Relaxed structures from a DFT study of N on O's site in a stack of orthorhombic Hf0.5Zr0.5O2 between TiN(111) electrodes

They can include metastable forms and reference structures, such as a clean host or a free molecule. Learned potentials proposed many of the starting structures, and made any amorphous part.

A periodic cell (Hf36N61O143Ti80Zr36, net moment 1 μB), relaxed in r2SCAN:
356
Lattice="15.1531 0 0 0 10.5307 0 -2.4378 1.1262 24.9902" pbc="T T T"
Ti 8.736 0.143 0
Ti 11.764 0.075 0
Ti 1.083 2.742 0.04
Ti 4.07 2.839 0.022
Ti 10.148 2.757 0.018
Ti 1.084 8.017 0.04
Ti 4.088 8.102 0.013
Ti 2.651 0.162 0.08
Ti 2.642 5.422 0.071
N 7.168 1.075 1.048
N 10.206 6.287 1
N 1.1 1.011 1.143
N 10.24 1.012 1.086
N 13.243 1.043 1.095
N 4.137 1.07 1.121
N 2.585 3.665 1.138
N 5.632 3.713 1.074
N 8.68 3.686 1.062
N 11.713 3.656 1.066
N 14.727 3.657 1.1
N 1.1 6.28 1.14
N 4.128 6.332 1.121
N 7.16 6.335 1.065
N 13.227 6.288 1.072
N 2.59 8.93 1.144
N 8.679 8.931 1.067
N 11.73 8.907 1.093
N 14.741 8.926 1.125
N 5.639 8.973 1.096
Ti 10.201 4.572 2.242
Ti 8.678 7.179 2.229
Ti 2.607 1.936 2.335
Ti 5.641 1.941 2.262
Ti 8.674 1.918 2.269
Ti 11.726 1.92 2.275
Ti 14.734 1.909 2.324
Ti 1.101 4.544 2.327
Ti 7.169 4.543 2.258
Ti 13.23 4.528 2.277
Ti 4.128 4.564 2.322
Ti 2.602 7.195 2.339
Ti 5.643 7.214 2.263
Ti 11.72 7.184 2.263
Ti 14.733 7.165 2.324
Ti 1.089 9.816 2.33
Ti 4.141 9.827 2.322
Ti 7.168 9.816 2.264
Ti 10.204 9.824 2.3
Ti 13.234 9.79 2.297
N 5.652 0.185 3.512
N 8.692 0.167 3.506
N 7.17 2.806 3.496
N 10.204 2.796 3.51
N 13.223 2.793 3.543
N 5.646 5.444 3.51
N 8.694 5.433 3.486
N 11.71 5.422 3.511
N 7.176 8.067 3.498
N 10.204 8.05 3.506
N 13.218 8.052 3.549
N 11.72 10.688 3.532
N 14.731 0.161 3.569
N 1.087 2.792 3.573
N 4.122 2.798 3.55
N 2.606 5.423 3.574
N 14.73 5.422 3.56
N 1.088 8.057 3.577
N 4.125 8.058 3.55
N 2.605 10.687 3.569
Ti 7.178 1.033 4.702
Ti 5.635 3.656 4.749
Ti 8.704 3.681 4.72
Ti 7.169 6.299 4.696
Ti 10.199 6.321 4.743
Ti 8.691 8.941 4.721
Ti 1.104 1.031 4.841
Ti 4.122 1.034 4.78
Ti 13.196 1.017 4.803
Ti 10.202 1.053 4.758
Ti -0.427 3.679 4.787
Ti 2.606 3.676 4.815
Ti 11.706 3.67 4.776
Ti 1.111 6.297 4.838
Ti 4.119 6.291 4.802
Ti 13.192 6.283 4.785
Ti -0.423 8.944 4.797
Ti 2.626 8.938 4.82
Ti 5.657 8.94 4.755
Ti 11.698 8.935 4.795
N 5.693 1.927 5.922
N 8.694 1.906 5.927
N 10.191 4.531 5.947
N 7.181 4.555 5.866
N 5.651 7.191 5.918
N 8.686 7.177 5.923
N 7.178 9.845 5.913
N 10.183 9.8 5.939
N -0.441 1.911 6.007
N 2.628 1.885 6.008
N 11.711 1.945 5.967
N 4.145 4.521 5.992
N 1.097 4.555 6.006
N 13.171 4.581 6.001
N -0.445 7.176 5.997
N 2.624 7.152 6.003
N 11.703 7.205 5.968
N 1.083 9.816 6.009
N 4.154 9.803 5.956
N 13.165 9.847 6.011
Ti 7.214 2.839 7.011
Ti 5.766 5.439 7.014
Ti 7.169 8.036 7.021
Ti 5.638 10.733 7.017
Ti 10.208 2.749 7.114
Ti 1.091 2.81 7.146
Ti 4.202 2.765 7.113
Ti 13.243 2.856 7.099
Ti -0.469 5.411 7.115
Ti 8.631 5.418 7.075
Ti 11.616 5.489 7.081
Ti 10.204 8.029 7.114
Ti 1.08 8.07 7.148
Ti 4.189 8.086 7.117
Ti 13.233 8.118 7.092
Ti -0.498 10.679 7.136
Ti 8.684 10.674 7.051
Ti 11.606 10.766 7.105
Ti 2.656 5.359 7.184
Ti 2.667 10.607 7.172
O 5.808 9.026 8.12
O 5.819 3.621 8.186
N 7.105 6.311 8.188
O 1.219 1.106 8.352
O -0.567 3.509 8.447
O 8.714 3.604 8.429
O 1.152 6.389 8.374
O 4.237 0.948 8.473
O 9.928 1.015 8.49
O 9.987 6.261 8.461
O -0.592 8.76 8.453
O 8.708 8.838 8.46
Zr 2.698 2.265 9.535
Zr 10.461 4.48 9.588
Zr 0.716 4.729 9.585
Zr 2.623 7.552 9.573
Zr 10.453 9.763 9.583
Zr 0.701 9.994 9.58
Zr 8.108 1.863 9.726
Zr 8.114 7.102 9.719
Zr 13.137 1.733 9.826
Zr 5.04 4.513 9.825
Zr 13.117 7.051 9.83
Zr 4.859 9.653 9.799
O 6.669 0.612 10.61
O 6.689 3.199 10.722
O 11.758 3.208 10.704
O 6.608 8.461 10.71
O 11.728 8.478 10.708
O 11.719 0.573 10.816
O 11.726 5.841 10.798
O 6.664 5.85 10.772
O 1.78 0.738 10.996
O 1.434 3.294 10.969
O -0.802 5.587 11.044
O 1.772 5.987 11.028
O 1.332 8.569 11.022
O 9.182 0.523 11.082
O 4.065 2.966 11.091
O 9.229 3.139 11.115
O 9.2 5.771 11.08
O -0.805 10.831 11.085
O 9.195 8.412 11.211
O 3.96 8.188 11.254
O -1.073 2.842 11.414
O 14.014 8.076 11.486
O 4.372 5.474 11.622
O 4.374 10.745 11.574
Hf 7.75 9.751 11.935
Hf 5.547 1.826 11.991
Hf 10.586 1.853 12.047
Hf 12.919 4.429 12.032
Hf 7.783 4.494 11.982
Hf 5.526 7.105 12.037
Hf 10.584 7.119 12.054
Hf 12.902 9.698 12.06
Hf 0.497 1.813 12.2
Hf 2.728 4.471 12.176
Hf 0.481 7.075 12.221
Hf 2.714 9.723 12.156
O 6.903 0.684 13.234
O 11.91 0.636 13.318
O 6.476 3.313 13.259
O 11.537 3.278 13.282
O 6.908 5.946 13.299
O 11.92 5.899 13.303
O 11.519 8.545 13.295
O 6.471 8.588 13.264
O 1.448 3.184 13.468
O 1.786 5.812 13.5
O 1.436 8.451 13.494
O 1.782 11.086 13.487
O 9.538 1.376 13.792
O 8.875 4.001 13.756
O 9.542 6.635 13.8
O 8.843 9.286 13.779
O -0.596 1.297 13.911
O 4.542 1.423 13.893
O -1.238 3.984 13.857
O 3.798 3.964 13.919
O -0.594 6.557 13.937
O 4.545 6.69 13.945
O 3.788 9.245 13.935
O -1.254 9.258 13.888
Zr 12.905 2.216 14.621
Zr 7.847 2.251 14.563
Zr 5.477 4.882 14.571
Zr 10.532 4.855 14.593
Zr 7.847 7.522 14.569
Zr 12.904 7.49 14.623
Zr 5.469 10.149 14.553
Zr 10.506 10.119 14.597
Zr 2.853 2.179 14.726
Zr 2.844 7.457 14.737
Zr 0.406 4.805 14.761
Zr 0.412 10.077 14.754
O 6.876 0.856 15.85
O 6.5 3.5 15.848
O 11.891 0.861 15.9
O 11.537 3.49 15.874
O 6.884 6.119 15.874
O 11.896 6.123 15.888
O 6.487 8.764 15.851
O 11.529 8.756 15.877
O 1.777 0.873 16.01
O 1.447 3.493 16.032
O 1.777 6.14 16.019
O 1.438 8.765 16.044
O 8.889 2.827 16.345
O 8.884 8.092 16.35
O -1.212 2.816 16.404
O 3.844 2.823 16.448
O 4.455 5.439 16.369
O 9.515 5.439 16.377
O -1.223 8.074 16.42
O 4.45 10.715 16.354
O 9.503 10.713 16.381
O -0.608 5.446 16.497
O 3.835 8.091 16.461
O -0.614 10.717 16.49
Hf 5.519 1.903 17.104
Hf 10.525 1.909 17.141
Hf 7.846 4.532 17.133
Hf 5.514 7.168 17.103
Hf 10.53 7.175 17.128
Hf 7.835 9.801 17.127
Hf 12.874 4.527 17.17
Hf 2.818 4.551 17.223
Hf 2.821 9.818 17.221
Hf 12.869 9.796 17.172
Hf 0.43 1.905 17.262
Hf 0.429 7.173 17.271
O 6.514 3.241 18.406
O 11.518 3.274 18.435
O 6.842 5.884 18.436
O 11.871 5.906 18.442
O 6.499 8.512 18.421
O 11.514 8.533 18.433
O 6.837 11.152 18.438
O 1.755 5.824 18.527
O 1.757 11.094 18.518
O 11.863 11.165 18.458
O 1.449 3.197 18.59
O 1.451 8.463 18.597
O 4.448 1.353 18.784
O 4.445 6.622 18.779
O 9.484 1.395 18.884
O -1.254 3.987 18.916
O 3.838 3.964 18.924
O 8.848 4.002 18.926
O 9.485 6.642 18.864
O 3.836 9.238 18.93
O -1.254 9.257 18.917
O 8.843 9.273 18.892
O -0.613 1.356 19.008
O -0.611 6.622 19.015
Zr 7.844 2.232 19.743
Zr 12.873 2.249 19.724
Zr 5.462 4.875 19.669
Zr 10.491 4.9 19.697
Zr 7.848 7.481 19.704
Zr 12.868 7.519 19.72
Zr 5.452 10.152 19.684
Zr 10.474 10.155 19.709
Zr 2.887 2.168 19.774
Zr 0.39 4.818 19.793
Zr 2.9 7.434 19.78
Zr 0.395 10.083 19.787
O 1.706 0.956 21.039
O 6.437 3.553 21.002
O 11.418 3.547 21.056
O 4.205 5.781 21.111
O 1.714 6.219 21.054
O 6.772 6.156 21.098
O 11.887 6.178 21.064
O 6.429 8.792 21.063
O 11.446 8.822 21.052
O 4.186 11.043 21.122
O 6.74 11.433 21.098
O 11.906 11.447 21.092
O 1.412 3.595 21.242
O 1.403 8.859 21.245
O 8.928 8.206 21.333
O -1.26 2.977 21.411
O 3.873 3.093 21.428
O 9.406 5.626 21.374
O -1.251 8.24 21.41
O 3.867 8.345 21.436
O 9.418 10.917 21.363
O 8.851 2.932 21.476
O -0.712 5.524 21.489
O -0.698 10.792 21.488
Hf 7.896 9.804 22.119
Hf 0.288 1.942 22.175
Hf 5.334 1.997 22.214
Hf 7.882 4.625 22.168
Hf 2.854 4.743 22.234
Hf 0.28 7.191 22.188
Hf 5.353 7.231 22.218
Hf 2.837 9.974 22.224
Hf 10.491 2.015 22.27
Hf 12.795 4.64 22.276
Hf 10.474 7.264 22.279
Hf 12.819 9.89 22.258
O 12.195 3.033 23.622
O 11.075 5.648 23.587
O 4.597 5.679 23.608
O 12.216 8.305 23.621
O 10.965 10.944 23.626
O 4.727 11.058 23.638
O 6.34 3.046 23.665
O 1.623 5.746 23.665
O 1.621 11.026 23.654
O 7.759 10.995 23.768
O 0.194 3.046 23.854
O 0.203 8.323 23.857
Ti 10.773 3.921 24.918
Ti 4.721 4.009 24.92
Ti 9.306 6.497 24.914
Ti 6.186 6.571 24.924
Ti 10.832 9.196 24.935
Ti 4.673 9.274 24.919
Ti 3.202 1.292 24.98
Ti 12.316 1.286 24.966
Ti 3.216 6.588 24.963
Ti 12.332 6.559 24.955
Ti 7.784 9.205 24.985

A periodic cell (Hf36N61O143Ti80Zr36, net moment 1.1 μB), relaxed in r2SCAN:
356
Lattice="15.1531 0 0 0 10.5307 0 -2.4378 1.1262 24.9902" pbc="T T T"
Ti 8.735 0.144 0.003
Ti 11.762 0.076 0.002
Ti 1.082 2.744 0.043
Ti 4.069 2.841 0.024
Ti 10.146 2.758 0.021
Ti 1.083 8.018 0.042
Ti 4.087 8.104 0.015
Ti 2.65 0.164 0.082
Ti 2.64 5.424 0.074
N 10.205 6.289 1.002
N 1.098 1.013 1.145
N 10.239 1.013 1.088
N 13.242 1.045 1.097
N 4.136 1.072 1.123
N 7.166 1.077 1.05
N 2.583 3.666 1.141
N 5.63 3.714 1.076
N 8.679 3.688 1.064
N 11.711 3.658 1.068
N 14.726 3.659 1.102
N 1.099 6.281 1.142
N 4.126 6.334 1.124
N 7.158 6.337 1.067
N 13.226 6.29 1.074
N 2.589 8.932 1.146
N 8.678 8.932 1.069
N 11.729 8.909 1.095
N 14.74 8.928 1.128
N 5.638 8.975 1.098
Ti 10.2 4.574 2.244
Ti 8.676 7.18 2.231
Ti 2.606 1.937 2.337
Ti 5.64 1.943 2.264
Ti 8.672 1.919 2.271
Ti 11.724 1.922 2.277
Ti 14.732 1.91 2.326
Ti 1.1 4.546 2.33
Ti 7.167 4.545 2.26
Ti 13.229 4.529 2.28
Ti 4.127 4.566 2.324
Ti 2.601 7.197 2.341
Ti 5.641 7.215 2.265
Ti 11.719 7.186 2.265
Ti 14.732 7.166 2.326
Ti 1.087 9.818 2.333
Ti 4.14 9.829 2.324
Ti 7.167 9.818 2.266
Ti 10.203 9.826 2.302
Ti 13.233 9.791 2.299
N 5.651 0.186 3.514
N 8.691 0.168 3.509
N 11.719 0.159 3.534
N 7.169 2.808 3.498
N 10.202 2.798 3.512
N 13.221 2.795 3.545
N 5.645 5.446 3.512
N 8.692 5.434 3.489
N 11.709 5.424 3.513
N 7.175 8.068 3.5
N 10.202 8.052 3.509
N 14.73 0.163 3.572
N 1.085 2.793 3.575
N 4.121 2.8 3.552
N 2.604 5.424 3.576
N 14.729 5.424 3.562
N 1.087 8.059 3.579
N 4.124 8.06 3.553
N 13.217 8.054 3.551
N 2.603 10.688 3.571
Ti 7.177 1.034 4.704
Ti 8.703 3.683 4.723
Ti 7.168 6.301 4.697
Ti 10.198 6.322 4.745
Ti 8.69 8.943 4.723
Ti 1.103 1.032 4.843
Ti 4.12 1.035 4.782
Ti 13.195 1.018 4.805
Ti 10.201 1.055 4.76
Ti -0.428 3.681 4.79
Ti 2.605 3.678 4.817
Ti 5.634 3.657 4.751
Ti 11.704 3.671 4.778
Ti 1.11 6.298 4.841
Ti 4.117 6.292 4.805
Ti 13.191 6.285 4.787
Ti -0.424 8.945 4.799
Ti 2.624 8.939 4.822
Ti 5.656 8.941 4.757
Ti 11.696 8.936 4.798
N 5.692 1.927 5.923
N 8.693 1.908 5.929
N 10.189 4.533 5.949
N 7.18 4.556 5.868
N 5.649 7.193 5.92
N 8.685 7.179 5.926
N 7.177 9.847 5.915
N 10.182 9.801 5.941
N -0.442 1.913 6.01
N 2.627 1.886 6.01
N 11.71 1.946 5.969
N 4.144 4.522 5.995
N 1.096 4.556 6.009
N 13.169 4.583 6.002
N -0.447 7.178 5.999
N 2.622 7.153 6.006
N 11.702 7.207 5.97
N 1.082 9.817 6.011
N 4.152 9.804 5.958
N 13.164 9.848 6.013
Ti 7.213 2.839 7.012
Ti 5.766 5.44 7.016
Ti 7.168 8.038 7.022
Ti 5.636 10.734 7.019
Ti 1.091 2.811 7.148
Ti 4.201 2.766 7.114
Ti 10.207 2.75 7.117
Ti 13.241 2.858 7.1
Ti -0.472 5.412 7.117
Ti 8.629 5.419 7.078
Ti 11.614 5.491 7.083
Ti 10.203 8.031 7.117
Ti 4.188 8.088 7.121
Ti 13.232 8.12 7.094
Ti -0.499 10.681 7.139
Ti 8.682 10.674 7.054
Ti 11.605 10.767 7.107
Ti 2.654 5.36 7.187
Ti 1.079 8.071 7.151
Ti 2.667 10.608 7.175
O 5.808 9.028 8.123
O 5.818 3.621 8.189
N 7.103 6.312 8.192
O 1.218 1.108 8.354
O 8.713 3.606 8.431
O 1.149 6.39 8.377
O 4.238 0.951 8.475
O 9.928 1.017 8.491
O -0.569 3.509 8.45
O 9.985 6.263 8.464
O -0.594 8.761 8.456
O 8.706 8.841 8.462
Zr 2.697 2.266 9.536
Zr 10.461 4.482 9.59
Zr 0.712 4.73 9.587
Zr 2.622 7.553 9.575
Zr 10.453 9.766 9.585
Zr 0.7 9.996 9.582
Zr 8.108 1.866 9.728
Zr 8.116 7.105 9.719
Zr 13.138 1.736 9.826
Zr 5.045 4.519 9.826
Zr 13.116 7.056 9.831
Zr 4.856 9.655 9.8
O 6.67 0.616 10.613
O 6.691 3.203 10.724
O 11.759 3.212 10.707
O 6.607 8.464 10.712
O 11.728 8.481 10.711
O 11.72 0.577 10.817
O 11.727 5.845 10.799
O 6.664 5.853 10.775
O 1.779 0.741 10.998
O 1.437 3.297 10.97
O -0.802 5.592 11.047
O 1.771 5.987 11.029
O 1.331 8.57 11.024
O 9.183 0.526 11.085
O 4.067 2.971 11.089
O 9.23 3.143 11.117
O 9.2 5.774 11.083
O -0.805 10.835 11.088
O 9.195 8.415 11.213
O 3.96 8.191 11.256
O -1.07 2.847 11.414
O 14.014 8.08 11.489
O 4.371 5.479 11.621
O 4.374 10.749 11.575
Hf 7.75 9.754 11.937
Hf 5.548 1.829 11.992
Hf 10.586 1.856 12.048
Hf 12.919 4.432 12.033
Hf 7.785 4.497 11.985
Hf 5.526 7.108 12.039
Hf 10.584 7.122 12.056
Hf 12.902 9.701 12.062
Hf 0.497 1.816 12.202
Hf 2.729 4.473 12.179
Hf 0.481 7.077 12.222
Hf 2.714 9.726 12.157
O 6.903 0.686 13.236
O 11.91 0.639 13.32
O 6.477 3.315 13.261
O 11.537 3.281 13.284
O 6.908 5.949 13.301
O 11.921 5.902 13.305
O 11.519 8.549 13.298
O 6.472 8.591 13.266
O 1.449 3.187 13.469
O 1.786 5.815 13.502
O 1.436 8.453 13.496
O 1.782 11.089 13.489
O 9.539 1.379 13.794
O 8.876 4.004 13.759
O 9.543 6.638 13.802
O 8.843 9.289 13.781
O -0.596 1.3 13.913
O 4.543 1.426 13.894
O -1.238 3.987 13.858
O 3.799 3.966 13.919
O -0.594 6.56 13.94
O 4.545 6.692 13.946
O 3.788 9.248 13.936
O -1.253 9.262 13.89
Zr 12.905 2.219 14.623
Zr 7.848 2.253 14.565
Zr 5.478 4.884 14.574
Zr 10.533 4.858 14.595
Zr 7.848 7.525 14.571
Zr 12.904 7.493 14.625
Zr 10.507 10.122 14.599
Zr 5.469 10.151 14.556
Zr 2.853 2.182 14.728
Zr 2.844 7.46 14.739
Zr 0.406 4.808 14.764
Zr 0.413 10.08 14.756
O 6.876 0.859 15.852
O 11.892 0.864 15.902
O 6.501 3.503 15.851
O 11.537 3.493 15.877
O 6.884 6.122 15.877
O 11.897 6.126 15.89
O 6.487 8.768 15.853
O 11.529 8.759 15.88
O 1.777 0.876 16.012
O 1.448 3.496 16.034
O 1.778 6.143 16.021
O 1.438 8.768 16.047
O 8.889 2.83 16.347
O -1.211 2.819 16.405
O 3.845 2.826 16.449
O 4.455 5.442 16.37
O 9.515 5.441 16.379
O -1.223 8.077 16.422
O 8.884 8.095 16.352
O 4.45 10.718 16.355
O 9.503 10.716 16.383
O -0.608 5.449 16.5
O 3.836 8.094 16.462
O -0.613 10.719 16.492
Hf 5.52 1.906 17.106
Hf 10.525 1.911 17.143
Hf 7.847 4.534 17.136
Hf 5.514 7.171 17.105
Hf 10.531 7.178 17.131
Hf 7.835 9.803 17.13
Hf 12.874 4.53 17.173
Hf 2.819 4.554 17.225
Hf 2.822 9.821 17.224
Hf 12.869 9.798 17.174
Hf 0.43 1.908 17.265
Hf 0.429 7.176 17.274
O 6.515 3.243 18.408
O 11.519 3.276 18.437
O 6.842 5.886 18.439
O 11.871 5.908 18.444
O 6.499 8.514 18.424
O 11.515 8.536 18.435
O 6.837 11.153 18.44
O 1.756 5.826 18.529
O 1.757 11.097 18.52
O 11.863 11.168 18.46
O 1.45 3.199 18.591
O 1.452 8.466 18.599
O 4.448 1.355 18.785
O 4.445 6.624 18.78
O 9.484 1.397 18.886
O -1.253 3.989 18.918
O 3.839 3.966 18.925
O 8.848 4.004 18.928
O 9.485 6.644 18.866
O 3.837 9.24 18.932
O -1.254 9.259 18.919
O 8.844 9.275 18.894
O -0.613 1.359 19.01
O -0.611 6.624 19.018
Zr 7.845 2.234 19.747
Zr 12.873 2.251 19.727
Zr 5.462 4.878 19.672
Zr 10.491 4.902 19.699
Zr 7.848 7.483 19.707
Zr 12.868 7.521 19.723
Zr 5.452 10.154 19.687
Zr 10.474 10.157 19.712
Zr 2.888 2.17 19.777
Zr 0.391 4.82 19.796
Zr 2.901 7.436 19.783
Zr 0.395 10.085 19.79
O 1.707 0.958 21.041
O 6.437 3.556 21.004
O 11.418 3.549 21.058
O 4.205 5.784 21.113
O 1.714 6.222 21.057
O 6.772 6.159 21.101
O 11.887 6.18 21.067
O 6.43 8.794 21.065
O 11.446 8.824 21.055
O 4.186 11.046 21.123
O 6.74 11.435 21.101
O 11.907 11.45 21.095
O 1.412 3.597 21.244
O 1.403 8.861 21.248
O 8.928 8.209 21.334
O -1.26 2.979 21.413
O 3.874 3.097 21.429
O 9.406 5.629 21.376
O -1.251 8.242 21.412
O 3.868 8.349 21.437
O 9.418 10.92 21.365
O 8.851 2.934 21.479
O -0.712 5.527 21.491
O -0.698 10.794 21.491
Hf 7.896 9.806 22.122
Hf 0.289 1.944 22.177
Hf 5.333 1.999 22.217
Hf 7.881 4.627 22.171
Hf 2.854 4.746 22.237
Hf 0.281 7.193 22.191
Hf 5.354 7.233 22.22
Hf 2.837 9.976 22.226
Hf 10.492 2.018 22.273
Hf 12.795 4.642 22.279
Hf 10.474 7.267 22.282
Hf 12.819 9.892 22.26
O 12.194 3.034 23.623
O 11.074 5.65 23.59
O 4.594 5.68 23.61
O 12.215 8.307 23.623
O 10.964 10.947 23.628
O 4.725 11.059 23.64
O 6.339 3.048 23.667
O 1.621 5.748 23.667
O 1.619 11.028 23.656
O 7.758 10.998 23.77
O 0.193 3.048 23.857
O 0.202 8.325 23.859
Ti 10.772 3.923 24.92
Ti 4.719 4.01 24.922
Ti 9.305 6.499 24.916
Ti 6.185 6.573 24.925
Ti 10.83 9.198 24.937
Ti 4.671 9.276 24.921
Ti 3.2 1.294 24.983
Ti 12.315 1.287 24.968
Ti 3.215 6.59 24.965
Ti 12.331 6.561 24.957
Ti 7.783 9.207 24.987
